Relaxed structures from a DFT study of these cases:
- W on Ga's site with added H near the interface of amorphous SiO2 on amorphous InGaZnO4 (model 2)
- W on Ga's site near the interface of amorphous SiO2 on amorphous InGaZnO4 (model 2)

They can include metastable forms and reference structures, such as a clean host or a free molecule. Learned potentials proposed many of the starting structures, and made any amorphous part.

A periodic cell (Ga19In20O150Si35WZn20, charge +3), relaxed in r2SCAN:
245
Lattice="11 0 0 0 11 0 0 0 26.7144" pbc="T T T"
In 10.953 9.046 0.03
O 3.451 9.127 0.011
In 8.355 5.812 0.071
Zn 8.997 1.196 0.23
O 6.973 1.485 0.205
Zn 10.715 3.553 0.597
O 7.206 3.984 0.576
O 6.623 6.916 0.717
Zn 5.834 0.158 0.854
O 6.731 9.477 0.913
Ga 2.511 10.537 1.046
O 9.7 10.571 0.998
Zn 2.667 7.616 1.145
O 9.705 7.841 1.289
O 4.196 0.056 1.745
Zn 2.352 2.582 1.698
O 3.908 6.311 1.709
O 1.47 9.169 1.797
O 9.567 2.461 1.858
O 1.015 4.115 2.005
O 1.586 0.873 2.124
O 9.039 5.377 2.11
In 8.452 9.254 2.241
Zn 10.679 6.593 2.333
Zn 10.54 0.735 2.419
In 7.876 3.487 2.59
In 5.692 6.695 2.589
O 3.461 3.35 3.028
O 1.418 6.848 3.026
In 2.786 5.282 3.161
O 6.594 2.073 3.42
Ga 4.535 10.321 3.418
O 7.415 7.699 3.477
Ga 1.63 8.614 3.613
O 8.912 10.834 3.561
In 0.005 3.596 3.73
O 6.73 5.119 3.689
Ga 8.457 6.043 3.839
O 3.526 8.817 3.778
O 6.303 10.237 3.854
Zn 4.807 2.47 4.024
Zn 1.897 0.807 4.138
O 0.192 1.665 4.323
O 3.81 0.694 4.444
Ga 7.365 0.701 4.398
O 9.138 4.099 4.438
O 4.412 6.294 4.434
O 9.991 6.826 4.462
O 0.878 10.022 4.589
Zn 10.083 0.16 5.141
O 1.487 4.643 5.124
Zn 6.827 8.712 5.148
Ga 5.713 5.21 5.362
Ga 3.704 7.741 5.477
O 1.784 7.823 5.606
O 8.583 1.35 5.689
O 4.573 3.689 5.672
In 0.25 6.345 6.037
Ga 2.752 3.673 6.15
O 4.987 9.036 6.109
O 6.62 6.77 6.216
O 8.177 9.622 6.224
O 6.109 1.051 6.312
In 4.257 0.144 6.436
In 8.992 3.243 6.42
Ga 1.044 9.493 6.425
O 2.461 1.85 6.461
O 7.042 4.259 6.468
O 10.946 10.978 6.938
O 3.96 6.639 7.044
O 9.557 5.303 7.139
Zn 6.054 2.78 7.245
O 2.614 10.056 7.22
Zn 7.784 0.393 7.297
Ga 0.901 1.454 7.414
Ga 7.742 5.818 7.365
O 10.816 8.354 7.455
O 10.779 2.902 7.555
Zn 5.488 7.758 7.578
Ga 9.003 8.861 7.627
O 2.743 4.117 7.955
O 1.048 6.122 8.161
O 7.979 2.211 8.287
Ga 2.936 5.941 8.369
O 8.208 7.402 8.432
Zn 10.953 4.553 8.505
O 4.469 0.648 8.619
Zn 3.34 2.453 8.766
O 8.309 10.109 8.91
O 1.697 1.382 9.136
O 5.29 3.159 9.066
O 7.265 5.206 9.138
In 3.437 9.853 9.087
Ga 0.629 7.812 9.154
O 5.214 8.525 9.32
O 2.543 7.878 9.418
Ga 8.708 2.704 9.882
O 4.147 5.81 9.852
Ga 8.782 6.178 9.852
Ga 5.672 4.75 9.959
O 0.487 9.58 10.054
Zn 9.809 10.522 10.091
In 5.642 1.384 10.191
O 9.642 4.363 10.158
O 10.401 7.054 10.295
In 7.028 8.943 10.388
O 9.99 1.454 10.544
Ga 0.752 1.909 10.563
Ga 4.014 7.431 10.747
O 3.703 2.407 11.041
O 3.46 10.33 11.101
O 7.409 2.23 11.186
O 1.224 3.606 11.209
O 7.972 7.128 11.231
O 6.154 10.722 11.339
In 1.687 9.533 11.72
O 8.747 9.744 11.651
O 5.937 4.846 11.772
Zn 10.691 4.697 11.873
O 5.477 7.981 11.904
O 2.789 7.751 12.172
O 1.495 1.403 12.289
In 9.705 7.926 12.334
W 2.765 3.021 12.417
In 7.799 0.459 12.48
O 2.583 4.878 12.71
Zn 6.623 3.38 12.811
In 6.815 6.45 12.828
In 4.582 9.707 12.778
O 10.767 6.25 12.93
Zn 1.582 6.611 13.185
O 0.327 9.096 13.303
O 4.334 3.277 13.368
O 10.188 3.518 13.615
O 6.511 1.674 13.687
O 7.877 4.729 13.713
O 2.621 10.166 13.75
O 9.403 0.639 13.862
In 0.233 1.803 13.912
O 8.241 7.601 13.947
In 3.905 5.141 14.318
O 5.801 10.324 14.284
O 2.177 2.613 14.442
O 5.446 6.47 14.438
Si 1.292 9.695 14.502
Si 9.048 4.119 14.659
Si 5.831 0.812 14.909
O 2.402 6.377 15.097
O 0.403 10.96 15.144
Si 9.722 10.887 15.285
O 4.346 1.319 15.363
O 9.041 9.486 15.442
O 8.306 2.932 15.475
Si 8.247 8.082 15.492
Si 3.216 2.383 15.732
O 1.464 8.711 15.743
O 9.815 4.964 15.821
Si 5.404 7.29 15.872
O 4.094 8.23 15.868
O 6.718 8.167 16.036
O 3.973 3.858 16.091
Si 2.595 7.626 16.141
O 6.788 0.941 16.214
O 9.401 0.836 16.516
Si 8.104 1.803 16.604
O 9.006 7.227 16.597
O 5.171 6.063 16.915
O 2.289 2.011 16.961
Si 9.414 5.786 17.179
Si 4.715 4.598 17.428
O 2.476 7.334 17.698
O 5.965 3.725 17.874
O 8.181 5.06 17.932
O 8.119 2.402 18.085
O 0.456 0.693 18.269
O 10.577 6.033 18.257
Si 1.727 1.701 18.458
Si 7.44 3.779 18.586
O 3.633 4.675 18.582
O 1.263 3.074 19.166
O 2.888 0.948 19.303
Si 2.548 7.786 19.264
O 9.838 9.644 19.292
O 3.015 9.313 19.466
Si 10.76 10.972 19.554
Si 10.849 6.44 19.82
O 1.106 7.449 19.878
O 3.619 6.865 20.019
Si 3.779 5.273 20.108
O 7.418 3.805 20.184
O 9.847 1.053 20.349
Si 2.607 10.662 20.278
O 9.665 7.314 20.511
O 1.016 10.584 20.512
Si 1.219 3.825 20.613
O 0.124 5.026 20.577
O 5.25 5.064 20.648
Si 9.273 8.885 20.661
O 2.651 4.509 20.95
O 7.683 8.958 20.998
Si 6.482 4.366 21.397
O 0.973 2.684 21.726
O 3.312 10.881 21.696
Si 9.352 0.516 21.806
O 9.838 9.915 21.844
O 7.732 0.465 21.877
O 5.587 9.839 22.235
Si 7.179 9.953 22.208
O 5.87 3.157 22.272
O 7.251 5.454 22.272
O 9.989 1.457 22.948
Si 4.36 10.645 22.897
Si 0.417 2.201 23.157
O 9.542 4.963 23.394
O 8.761 7.381 23.378
O 4.93 1.028 23.512
Si 8.19 5.862 23.525
Si 5.312 2.584 23.657
O 7.763 9.699 23.708
O 1.339 1.19 24.043
O 3.701 9.803 24.108
O 3.939 3.317 24.192
O 0.427 3.465 24.152
O 0.886 5.988 24.275
Si 8.805 8.651 24.381
Si 10.722 4.871 24.465
O 6.452 2.844 24.793
O 3.192 7.295 24.8
O 10.238 9.176 24.831
O 7.485 5.63 24.933
Si 3.926 8.678 25.243
Si 2.008 6.349 25.382
O 5.527 8.429 25.402
Si 1.145 1.279 25.657
Si 3.434 3.507 25.712
O 8.101 8.174 25.801
O 2.701 4.931 25.914
O 10.18 4.899 26.025
O 10.738 1.874 26.204
O 2.348 2.344 26.264
O 1.425 10.812 26.272
Si 6.34 2.939 26.406
Si 6.658 8.265 26.52
O 1.265 7.141 26.591
O 4.724 3.182 26.695

A periodic cell (Ga19In20O150Si35WZn20, charge +3), relaxed in r2SCAN:
245
Lattice="11 0 0 0 11 0 0 0 26.7144" pbc="T T T"
In 8.37 5.808 0.043
In 10.975 9.073 0.038
O 3.491 9.097 0.085
Zn 9.034 1.201 0.226
O 6.997 1.49 0.229
Zn 10.758 3.563 0.521
O 7.216 3.989 0.569
O 6.648 6.908 0.729
Zn 5.867 0.152 0.876
O 6.767 9.477 0.917
O 9.734 10.596 1.025
Ga 2.542 10.534 1.077
Zn 2.657 7.581 1.16
O 9.731 7.884 1.299
Zn 2.41 2.554 1.65
O 3.934 6.278 1.697
O 4.234 0.065 1.776
O 9.615 2.487 1.823
O 1.482 9.175 1.808
O 1.092 4.105 1.906
O 9.082 5.387 2.047
O 1.652 0.871 2.166
Zn 10.708 6.625 2.312
In 8.47 9.264 2.261
Zn 10.602 0.735 2.412
In 7.886 3.457 2.553
In 5.702 6.686 2.589
O 1.465 6.845 2.974
O 3.456 3.298 3.056
In 2.804 5.249 3.129
Ga 4.56 10.282 3.429
O 6.635 2.05 3.465
O 7.433 7.672 3.47
In 0.034 3.572 3.584
Ga 1.682 8.603 3.613
O 8.895 10.823 3.585
O 6.759 5.096 3.652
Ga 8.494 6.039 3.768
O 3.577 8.767 3.795
O 6.322 10.172 3.876
Zn 4.815 2.386 3.987
O 0.145 1.656 4.25
Zn 1.931 0.874 4.253
O 9.181 4.109 4.306
O 4.423 6.225 4.446
O 10.023 6.836 4.406
O 3.869 0.622 4.526
Ga 7.358 0.653 4.467
O 0.911 10.013 4.583
O 1.489 4.65 5.029
Zn 10.113 0.108 5.106
Zn 6.893 8.64 5.173
Ga 5.763 5.166 5.33
Ga 3.731 7.639 5.516
O 1.828 7.784 5.567
O 8.654 1.338 5.723
O 4.605 3.635 5.659
In 0.287 6.339 5.982
Ga 2.741 3.671 6.061
O 5.059 8.883 6.141
O 6.231 0.898 6.246
O 2.25 1.884 6.234
In 9.063 3.272 6.227
O 6.626 6.691 6.226
O 8.264 9.554 6.222
O 7.13 4.188 6.407
Ga 1.071 9.479 6.395
In 4.416 10.907 6.46
O 10.975 10.973 6.926
Zn 6.028 2.698 6.962
O 9.62 5.262 6.977
O 3.963 6.531 7.118
O 2.662 9.941 7.19
Zn 7.977 0.323 7.316
Ga 0.809 1.536 7.336
Ga 7.831 5.783 7.308
O 10.933 8.362 7.472
O 10.591 2.854 7.644
Ga 9.118 8.8 7.629
Zn 5.47 7.666 7.668
O 2.616 4.086 7.862
O 1 6.122 8.138
Zn 10.952 4.554 8.444
Ga 2.865 5.917 8.444
O 8.355 7.299 8.358
O 4.425 0.714 8.473
O 7.823 1.939 8.514
Zn 3.451 2.542 8.675
O 5.385 3.195 8.77
O 8.503 10.023 8.913
O 1.71 1.419 9.048
O 7.391 5.147 9.089
In 2.739 10.527 9.128
Ga 0.739 7.813 9.213
O 5.45 8.126 9.487
O 2.606 7.565 9.551
In 6.061 1.396 9.729
Ga 5.763 4.725 9.72
Ga 8.838 2.737 9.865
Ga 8.855 6.216 9.873
O 3.908 5.239 9.983
O 0.776 9.696 10.001
O 9.759 4.437 10.125
Zn 9.963 10.563 10.102
O 10.384 7.256 10.312
O 10.148 1.531 10.383
In 7.126 8.969 10.433
Ga 0.926 1.977 10.634
O 3.734 2.513 10.719
Ga 4.007 8.144 10.774
O 3.559 10.014 10.909
O 6.399 10.847 11.008
O 7.531 2.405 11.19
O 1.489 3.673 11.189
O 7.915 7.06 11.238
W 3.502 4.096 11.541
O 5.639 4.733 11.594
O 8.87 9.77 11.653
Zn 10.888 4.716 11.883
In 1.709 9.931 11.944
O 5.463 8.111 12.141
O 1.183 0.975 12.158
In 7.807 0.545 12.391
In 9.659 7.936 12.373
O 2.827 8.114 12.449
O 2.618 5.419 12.55
Zn 6.638 3.385 12.718
In 6.641 6.436 12.81
O 10.773 6.293 12.895
O 4.186 3.482 13.113
Zn 1.497 6.941 13.23
O 0.347 9.048 13.443
O 10.231 3.59 13.548
O 7.851 4.754 13.521
O 6.435 1.695 13.586
In 4.328 9.211 13.58
O 9.384 0.805 13.78
In 0.423 1.919 13.829
O 8.163 7.555 13.899
O 2.528 10.329 14.032
O 5.217 6.166 14.424
O 5.761 10.384 14.37
Si 9.034 4.202 14.523
In 3.378 4.921 14.466
Si 1.167 9.76 14.681
Si 5.742 0.921 14.847
O 2.036 2.926 14.758
O 0.254 0.028 15.193
Si 9.575 0.012 15.185
O 4.236 1.417 15.205
O 2.136 6.394 15.234
O 8.809 9.62 15.245
O 8.297 3.035 15.371
Si 8.136 8.154 15.397
O 4.01 8.137 15.637
O 9.677 5.148 15.689
Si 3.124 2.37 15.832
Si 5.302 7.094 15.771
O 6.573 8.045 15.859
O 1.413 8.799 15.936
O 6.63 1.205 16.183
O 3.923 3.822 16.232
Si 2.502 7.642 16.206
O 9.221 0.87 16.476
Si 8.024 1.951 16.533
O 8.95 7.42 16.562
O 5.051 6.086 16.991
O 2.399 1.791 17.105
Si 9.317 5.933 17.08
Si 4.64 4.611 17.52
O 8.069 5.225 17.84
O 2.655 7.42 17.763
O 8.134 2.581 18.003
O 5.913 3.79 17.975
O 10.492 6.094 18.172
O 0.421 0.648 18.336
Si 1.702 1.638 18.551
Si 7.428 3.919 18.558
O 3.56 4.713 18.674
O 1.236 3.062 19.151
Si 2.545 7.803 19.349
O 9.762 9.622 19.329
O 2.813 0.949 19.505
O 3.006 9.316 19.613
Si 10.7 10.932 19.606
Si 10.789 6.453 19.745
O 1.04 7.471 19.785
O 7.459 3.953 20.159
Si 3.714 5.261 20.213
O 3.524 6.853 20.184
O 9.787 1.02 20.392
Si 2.528 10.639 20.426
O 0.09 5.035 20.483
O 9.615 7.289 20.5
Si 1.157 3.813 20.596
O 0.933 10.518 20.589
O 5.194 5.045 20.724
Si 9.205 8.852 20.691
O 2.584 4.463 21.023
O 7.616 8.917 21.041
Si 6.505 4.418 21.397
O 0.852 2.67 21.694
Si 9.294 0.484 21.848
O 7.675 0.437 21.916
O 9.764 9.877 21.885
O 3.204 10.851 21.855
Si 7.122 9.924 22.245
O 5.987 3.165 22.276
O 7.246 5.535 22.263
O 5.526 9.822 22.276
O 9.944 1.419 22.992
Si 4.34 10.659 22.973
Si 0.37 2.183 23.15
O 9.556 4.982 23.349
O 8.816 7.403 23.393
O 4.956 1.056 23.502
Si 8.212 5.892 23.508
Si 5.374 2.601 23.642
O 7.709 9.673 23.747
O 1.331 1.183 24.015
O 0.417 3.461 24.129
O 4.005 3.357 24.166
O 0.913 5.989 24.244
O 3.731 9.871 24.242
Si 10.736 4.882 24.422
Si 8.811 8.672 24.397
O 6.499 2.831 24.799
O 3.201 7.324 24.806
O 7.503 5.632 24.909
O 10.223 9.251 24.854
Si 3.95 8.681 25.303
Si 2.021 6.358 25.364
O 5.548 8.408 25.428
Si 1.182 1.268 25.632
Si 3.467 3.52 25.677
O 8.128 8.15 25.814
O 2.724 4.939 25.884
O 10.194 4.913 25.98
O 10.776 1.861 26.186
O 2.386 2.343 26.215
O 1.478 10.816 26.279
Si 6.36 2.932 26.405
Si 6.687 8.256 26.537
O 1.268 7.142 26.575
O 4.742 3.182 26.682

A periodic cell (Ga19In20O150Si35WZn20, charge +2, net moment 1 μB), relaxed in r2SCAN:
245
Lattice="11 0 0 0 11 0 0 0 26.7144" pbc="T T T"
In 10.985 9.025 0.019
In 8.409 5.829 0.091
O 3.485 9.045 0.083
Zn 9.037 1.167 0.224
O 7.008 1.481 0.189
Zn 10.743 3.527 0.585
O 7.24 3.986 0.576
O 6.664 6.917 0.73
Zn 5.882 0.177 0.912
O 6.769 9.484 0.896
O 9.739 10.538 0.976
Ga 2.543 10.49 1.064
Zn 2.667 7.539 1.192
O 9.721 7.792 1.248
Zn 2.383 2.535 1.679
O 3.95 6.233 1.718
O 4.231 0.022 1.762
O 9.593 2.418 1.827
O 1.463 9.144 1.806
O 1.059 4.066 1.98
O 1.631 0.831 2.122
O 9.1 5.337 2.09
In 8.48 9.222 2.224
Zn 10.72 6.582 2.326
Zn 10.582 0.695 2.415
In 7.911 3.442 2.573
In 5.721 6.663 2.595
O 3.489 3.275 3.026
O 1.483 6.812 2.971
In 2.829 5.217 3.179
O 6.634 2.006 3.383
Ga 4.585 10.237 3.42
O 7.47 7.643 3.451
O 8.971 10.779 3.537
Ga 1.687 8.57 3.622
In 0.06 3.557 3.717
O 6.771 5.075 3.652
O 3.586 8.72 3.723
Ga 8.512 5.998 3.813
O 6.376 10.171 3.772
Zn 4.839 2.368 3.996
Zn 1.956 0.78 4.165
O 0.229 1.616 4.276
Ga 7.398 0.64 4.394
O 9.18 4.073 4.386
O 10.06 6.788 4.42
O 3.871 0.595 4.47
O 4.443 6.216 4.475
O 0.974 9.981 4.622
Zn 10.14 0.091 5.124
O 1.552 4.607 5.069
Zn 6.907 8.674 5.115
Ga 5.781 5.137 5.332
Ga 3.751 7.661 5.51
O 8.655 1.318 5.623
O 4.628 3.608 5.629
O 1.848 7.753 5.572
In 0.301 6.334 6.035
O 5.051 8.958 6.006
Ga 2.794 3.595 6.102
O 6.191 0.919 6.227
O 6.692 6.733 6.167
O 8.287 9.575 6.156
O 2.477 1.771 6.403
In 9.048 3.221 6.354
O 7.102 4.241 6.419
In 4.311 0.009 6.473
Ga 1.143 9.468 6.465
O 0.015 10.95 6.92
Zn 6.104 2.684 7.077
O 9.627 5.314 7.062
O 4.007 6.641 7.172
Zn 7.894 0.391 7.267
Ga 7.832 5.814 7.311
O 2.722 9.842 7.315
Ga 0.912 1.459 7.404
O 10.884 2.969 7.373
Zn 5.615 7.728 7.522
O 10.923 8.327 7.462
Ga 9.132 8.866 7.578
O 2.737 4.072 7.882
O 8.117 2.263 8.134
O 1.081 6.143 8.208
Ga 2.936 5.86 8.412
O 8.312 7.411 8.398
Zn 0.004 4.543 8.453
O 4.451 0.537 8.557
Zn 3.365 2.375 8.686
O 5.336 3.064 8.816
O 8.491 10.152 8.82
O 1.656 1.459 9.11
O 7.402 5.208 9.084
O 5.495 8.678 9.114
Ga 0.692 7.852 9.243
In 3.615 9.656 9.214
O 2.606 7.763 9.653
Ga 8.782 2.778 9.751
Ga 8.848 6.217 9.857
Ga 6.187 4.199 9.954
O 0.534 9.617 10.04
O 9.767 4.43 10.113
Zn 9.897 10.659 10.09
In 5.464 1.273 10.231
O 3.644 5.456 10.163
In 7.201 8.982 10.197
O 10.029 1.594 10.367
O 10.413 7.118 10.354
Ga 0.835 2.026 10.608
O 3.764 2.398 10.77
O 7.214 2.742 10.824
O 3.563 10.477 11.141
O 7.873 7.114 11.199
O 6.363 10.716 11.177
O 1.435 3.709 11.264
Ga 3.486 7.128 11.284
W 3.385 4.071 11.53
O 5.623 4.757 11.647
O 8.82 9.727 11.607
In 1.574 10.079 11.774
Zn 10.822 4.776 11.877
O 5.135 7.838 11.963
O 0.987 1.046 12.149
In 9.652 7.943 12.342
O 2.548 8.293 12.437
O 2.791 5.794 12.536
In 7.62 0.09 12.744
Zn 6.765 3.451 12.702
In 6.592 6.486 12.762
In 4.295 9.587 12.922
O 10.702 6.298 12.986
O 3.911 3.555 13.179
Zn 1.364 7.06 13.428
O 6.375 1.783 13.469
O 10.186 3.578 13.54
O 7.892 4.835 13.521
O 0.262 9.138 13.459
O 9.236 0.761 13.834
In 0.433 1.971 13.861
O 8.069 7.699 13.868
O 2.511 10.474 13.923
O 5.783 10.483 14.113
In 3.466 5.16 14.435
Si 9.04 4.224 14.533
O 5.302 6.293 14.478
Si 1.193 9.867 14.597
Si 5.7 1.01 14.748
O 1.937 2.96 14.857
Si 9.59 0.034 15.233
O 0.257 0.125 15.165
O 4.225 1.501 15.169
O 2.124 6.51 15.275
O 8.226 3.085 15.364
Si 8.126 8.186 15.413
O 8.85 9.632 15.36
O 9.737 5.094 15.724
O 4.015 8.255 15.7
Si 3.121 2.474 15.825
Si 5.3 7.26 15.805
O 6.591 8.185 15.946
O 1.443 8.943 15.888
O 6.649 1.16 16.059
O 3.922 3.943 16.178
Si 2.521 7.791 16.214
O 9.24 0.937 16.499
Si 7.995 1.963 16.499
O 8.944 7.358 16.507
O 5.048 6.201 17.005
Si 9.354 5.912 17.088
O 2.549 1.879 17.176
Si 4.628 4.717 17.486
O 2.58 7.533 17.777
O 5.893 3.876 17.936
O 8.129 5.197 17.873
O 8.024 2.55 17.988
O 10.524 6.145 18.173
O 0.496 0.702 18.335
Si 1.774 1.7 18.573
Si 7.396 3.923 18.55
O 3.558 4.776 18.657
O 1.257 3.109 19.169
O 9.816 9.673 19.303
Si 2.543 7.863 19.366
O 2.854 1.013 19.563
Si 10.741 10.994 19.592
O 3.003 9.373 19.657
Si 10.8 6.488 19.754
O 1.061 7.49 19.855
O 7.416 3.933 20.153
Si 3.721 5.32 20.196
O 3.565 6.915 20.155
O 9.796 1.068 20.365
O 0.068 5.061 20.491
O 9.613 7.336 20.473
Si 2.546 10.7 20.468
Si 1.163 3.863 20.609
O 0.947 10.6 20.616
O 5.188 5.074 20.736
Si 9.225 8.904 20.654
O 2.577 4.55 21.016
O 7.632 8.978 20.994
Si 6.48 4.402 21.404
O 0.883 2.717 21.712
Si 9.308 0.525 21.823
O 7.689 0.477 21.9
O 9.777 9.919 21.856
O 3.221 10.893 21.898
Si 7.143 9.959 22.223
O 5.938 3.142 22.26
O 7.244 5.479 22.299
O 5.547 9.847 22.268
O 9.962 1.447 22.971
Si 4.363 10.66 23.002
Si 0.393 2.198 23.158
O 9.562 4.977 23.387
O 8.779 7.396 23.366
Si 8.21 5.877 23.534
O 4.991 1.039 23.565
Si 5.374 2.599 23.658
O 7.745 9.694 23.714
O 1.34 1.182 24.016
O 3.997 3.338 24.174
O 0.427 3.455 24.157
O 3.744 9.841 24.241
O 0.912 5.975 24.263
Si 8.817 8.663 24.374
Si 10.739 4.868 24.463
O 6.514 2.875 24.788
O 3.207 7.294 24.791
O 10.252 9.191 24.818
O 7.531 5.647 24.952
Si 3.953 8.647 25.303
Si 2.033 6.335 25.373
O 5.551 8.379 25.414
Si 1.192 1.25 25.639
Si 3.475 3.499 25.695
O 8.127 8.18 25.794
O 2.733 4.919 25.897
O 10.21 4.888 26.022
O 10.788 1.841 26.197
O 2.396 2.323 26.227
O 1.495 10.786 26.252
Si 6.384 2.941 26.402
Si 6.691 8.259 26.526
O 1.288 7.12 26.583
O 4.763 3.173 26.678

A periodic cell (Ga19In20O150Si35WZn20, charge +2, net moment 1 μB), relaxed in r2SCAN:
245
Lattice="11 0 0 0 11 0 0 0 26.7144" pbc="T T T"
In 0.001 8.995 0.015
In 8.416 5.816 0.1
O 3.491 9.027 0.085
Zn 9.041 1.137 0.222
O 7.01 1.46 0.19
Zn 10.742 3.5 0.591
O 7.24 3.968 0.578
O 6.669 6.902 0.742
Zn 5.88 0.16 0.915
O 6.768 9.467 0.906
O 9.748 10.504 0.967
Ga 2.549 10.469 1.068
Zn 2.679 7.512 1.194
O 9.73 7.749 1.237
Zn 2.391 2.515 1.683
O 3.959 6.206 1.729
O 4.233 0.002 1.774
O 9.589 2.386 1.83
O 1.47 9.122 1.807
O 1.052 4.033 1.993
O 1.636 0.81 2.132
O 9.088 5.309 2.101
In 8.493 9.179 2.206
Zn 10.723 6.538 2.328
Zn 10.595 0.665 2.405
In 7.908 3.422 2.569
In 5.724 6.629 2.613
O 3.502 3.25 3.027
O 1.491 6.781 2.953
In 2.838 5.192 3.196
O 6.636 1.983 3.391
Ga 4.583 10.223 3.436
O 7.471 7.617 3.454
O 8.986 10.749 3.512
Ga 1.695 8.532 3.62
In 0.059 3.517 3.731
O 6.771 5.044 3.687
O 3.591 8.703 3.738
Ga 8.507 5.969 3.827
O 6.374 10.16 3.793
Zn 4.843 2.349 4.029
Zn 1.954 0.75 4.175
Ga 7.439 0.606 4.339
O 0.216 1.574 4.29
O 9.171 4.035 4.389
O 10.066 6.749 4.407
O 3.873 0.573 4.496
O 4.439 6.191 4.498
O 0.959 9.943 4.612
Zn 10.124 0.038 5.129
O 1.549 4.578 5.073
Zn 6.897 8.637 5.111
Ga 5.767 5.092 5.369
Ga 3.755 7.643 5.536
O 1.845 7.704 5.55
O 8.621 1.267 5.633
O 4.613 3.58 5.635
In 0.299 6.294 6.026
O 5.074 8.931 6.013
Ga 2.794 3.567 6.1
O 8.321 9.511 6.101
O 6.683 6.67 6.197
In 9.019 3.19 6.343
O 6.163 0.898 6.388
O 2.456 1.748 6.404
Ga 1.126 9.424 6.443
O 7.057 4.171 6.5
In 4.298 10.979 6.502
O 0.011 10.914 6.925
O 9.605 5.296 7.056
O 4.022 6.655 7.214
Zn 7.884 0.339 7.276
Zn 6.155 2.617 7.3
O 10.893 2.988 7.289
O 2.726 9.73 7.262
Ga 0.873 1.454 7.366
Ga 7.802 5.743 7.364
O 10.919 8.279 7.446
Ga 9.116 8.781 7.534
Zn 5.647 7.731 7.553
O 2.81 4.05 7.885
O 8.192 2.261 8.175
O 1.102 6.11 8.198
Zn 10.994 4.532 8.421
Ga 2.959 5.837 8.434
O 8.268 7.364 8.388
O 4.23 0.511 8.587
Zn 3.304 2.35 8.692
O 8.558 10.118 8.752
O 1.513 1.517 9.107
O 5.405 2.869 9.082
O 5.522 8.759 9.112
O 7.43 5.125 9.176
Ga 0.712 7.817 9.222
In 3.544 9.564 9.192
O 2.625 7.686 9.661
Ga 8.861 2.826 9.764
Ga 8.839 6.25 9.878
Zn 10.05 10.595 9.925
O 0.728 9.632 9.965
Ga 6.303 4.046 10.126
O 9.847 4.457 10.101
O 3.623 5.414 10.201
In 7.236 9.084 10.214
O 10.387 7.2 10.328
In 5.054 1.033 10.435
O 9.958 1.529 10.523
Ga 0.812 2.04 10.67
O 3.5 2.355 10.804
O 7.507 2.77 11.076
O 6.551 10.885 11.089
O 7.87 7.199 11.194
O 3.663 10.432 11.176
O 1.371 3.732 11.339
Ga 3.487 7.105 11.314
O 8.951 9.849 11.497
W 3.317 4.068 11.562
O 5.645 4.734 11.714
In 1.605 10.105 11.809
Zn 10.786 4.819 11.914
O 5.111 7.821 11.983
In 8.07 0.773 12.151
O 1.022 1.06 12.191
In 9.622 8.051 12.352
O 2.529 8.295 12.43
O 2.775 5.803 12.566
In 6.604 6.521 12.763
Zn 6.666 3.498 12.918
O 10.658 6.372 12.961
In 4.269 9.497 13.069
O 3.904 3.559 13.189
O 6.4 1.71 13.413
Zn 1.327 7.078 13.444
O 0.25 9.155 13.465
O 10.185 3.642 13.561
O 7.879 4.904 13.552
O 9.354 0.889 13.769
In 0.427 2.011 13.897
O 8.065 7.729 13.861
O 2.478 10.47 13.938
O 5.61 10.42 14.251
Si 9.032 4.287 14.547
In 3.452 5.17 14.459
O 5.295 6.297 14.484
Si 1.16 9.88 14.624
Si 5.706 0.953 14.708
O 1.939 2.994 14.88
O 4.262 1.582 15.13
O 0.24 0.134 15.185
Si 9.568 0.093 15.169
O 8.181 3.146 15.339
O 2.09 6.517 15.28
O 8.821 9.701 15.303
Si 8.108 8.251 15.392
O 9.729 5.144 15.743
O 3.988 8.25 15.672
Si 3.144 2.49 15.824
Si 5.293 7.275 15.803
O 6.578 8.204 15.941
O 1.418 8.944 15.904
O 6.65 1.178 16.026
O 3.912 3.976 16.197
Si 2.501 7.794 16.218
O 9.236 1.009 16.431
Si 7.969 2.005 16.466
O 8.94 7.43 16.493
O 5.037 6.235 17.018
Si 9.337 5.984 17.09
O 2.573 1.875 17.171
Si 4.623 4.748 17.498
O 2.587 7.54 17.781
O 5.892 3.912 17.939
O 8.116 5.258 17.878
O 8.026 2.598 17.956
O 10.514 6.201 18.171
O 0.507 0.714 18.336
Si 7.399 3.962 18.539
Si 1.792 1.706 18.567
O 3.558 4.797 18.674
O 1.278 3.115 19.167
O 9.83 9.681 19.307
Si 2.553 7.872 19.371
Si 10.75 0.006 19.593
O 2.867 1.021 19.566
O 3.007 9.384 19.654
Si 10.806 6.504 19.755
O 1.074 7.494 19.865
O 7.419 3.951 20.144
Si 3.723 5.335 20.213
O 3.579 6.932 20.166
O 9.799 1.075 20.366
O 0.066 5.064 20.471
O 9.626 7.347 20.49
Si 2.554 10.709 20.469
Si 1.166 3.872 20.605
O 0.955 10.616 20.62
Si 9.236 8.915 20.658
O 5.185 5.076 20.758
O 2.571 4.57 21.027
O 7.643 8.984 20.995
Si 6.485 4.4 21.405
O 0.885 2.729 21.713
Si 9.313 0.532 21.824
O 7.694 0.479 21.909
O 9.786 9.928 21.861
O 3.23 10.892 21.901
Si 7.152 9.959 22.227
O 5.952 3.132 22.258
O 7.25 5.469 22.308
O 5.556 9.84 22.272
O 9.967 1.454 22.972
Si 4.372 10.653 23.003
Si 0.401 2.197 23.157
O 9.566 4.965 23.399
O 8.78 7.385 23.375
Si 8.215 5.866 23.544
O 5.001 1.03 23.568
Si 5.386 2.59 23.655
O 7.753 9.689 23.718
O 1.344 1.174 24.013
O 4.007 3.327 24.172
O 0.438 3.446 24.168
O 3.753 9.832 24.244
O 0.915 5.965 24.266
Si 8.819 8.654 24.381
Si 10.744 4.856 24.473
O 6.524 2.864 24.788
O 3.213 7.284 24.785
O 10.258 9.175 24.821
O 7.536 5.638 24.963
Si 3.959 8.634 25.303
Si 2.042 6.321 25.369
O 5.555 8.361 25.419
Si 1.198 1.235 25.637
Si 3.481 3.484 25.692
O 8.127 8.175 25.802
O 2.744 4.907 25.894
O 10.218 4.872 26.034
O 10.792 1.818 26.2
O 2.399 2.312 26.227
O 1.507 10.773 26.253
Si 6.388 2.923 26.401
Si 6.691 8.241 26.534
O 1.302 7.105 26.581
O 4.767 3.153 26.676
